Relaxed point defects in ZrSe2 (P-3m1)

Each is one defect in a periodic cell, named by the atoms that it adds and removes. Nearby atoms may have rearranged, and its site needn't be the most stable one. Unless it was free, the lattice is the bulk crystal's, which may come from another functional.

One Se vacancy (Se47Zr24), relaxed in HSE06+D3(BJ):
71
Lattice="0 0 11.8817 11.1643 6.4457 11.8817 -11.1643 6.4457 11.8817" pbc="T T T"
Se -1.856 1.077 4.336
Se 1.856 1.077 4.336
Se -3.715 2.147 7.509
Se 0 2.149 7.496
Se 3.715 2.147 7.509
Se -3.838 4.365 10.218
Se 3.838 4.365 10.218
Se -1.795 1.112 10.352
Se 1.795 1.112 10.352
Se 0 4.221 10.352
Zr -2.109 3.366 11.707
Zr 2.109 3.366 11.707
Zr 0 6.408 11.886
Se -3.674 2.2 13.435
Se 3.674 2.2 13.435
Se -1.881 5.305 13.435
Se 1.881 5.305 13.435
Se -5.628 5.398 13.487
Se 5.628 5.398 13.487
Se -3.73 4.302 16.243
Se 0 4.292 16.218
Se 3.73 4.302 16.243
Se -5.582 7.525 16.242
Se -1.865 7.518 16.242
Se 1.865 7.518 16.242
Se 5.582 7.525 16.242
Zr -5.586 3.227 17.822
Zr -1.864 3.225 17.808
Zr 1.864 3.225 17.808
Zr 5.586 3.227 17.822
Zr -3.727 6.447 17.822
Zr 0 6.436 17.804
Zr 3.727 6.447 17.822
Zr -7.451 6.45 17.804
Zr 7.451 6.45 17.804
Zr -1.86 9.663 17.822
Zr 1.86 9.663 17.822
Se -9.305 5.378 19.391
Se -5.595 5.379 19.391
Se -1.856 5.367 19.391
Se 1.856 5.367 19.391
Se 5.595 5.379 19.391
Se 9.305 5.378 19.391
Se -3.721 8.594 19.401
Se 0 8.579 19.391
Se 3.721 8.594 19.401
Se 0 10.608 22.1
Se -5.589 7.532 22.19
Se -1.868 7.508 22.19
Se 1.868 7.508 22.19
Se 5.589 7.532 22.19
Se -3.707 10.743 22.19
Se 3.707 10.743 22.19
Zr 0 12.605 23.589
Zr -7.476 6.465 23.768
Zr -3.788 6.503 23.794
Zr 3.788 6.503 23.794
Zr 7.476 6.465 23.768
Zr -1.877 9.582 23.794
Zr 1.877 9.582 23.794
Zr -5.499 9.697 23.794
Zr 5.499 9.697 23.794
Se -1.793 11.833 25.316
Se 1.793 11.833 25.316
Se 0 8.542 25.368
Se -3.721 8.594 25.415
Se 3.721 8.594 25.415
Se -3.717 10.74 28.123
Se 0 10.733 28.124
Se 3.717 10.74 28.123
Zr 0 12.887 29.69
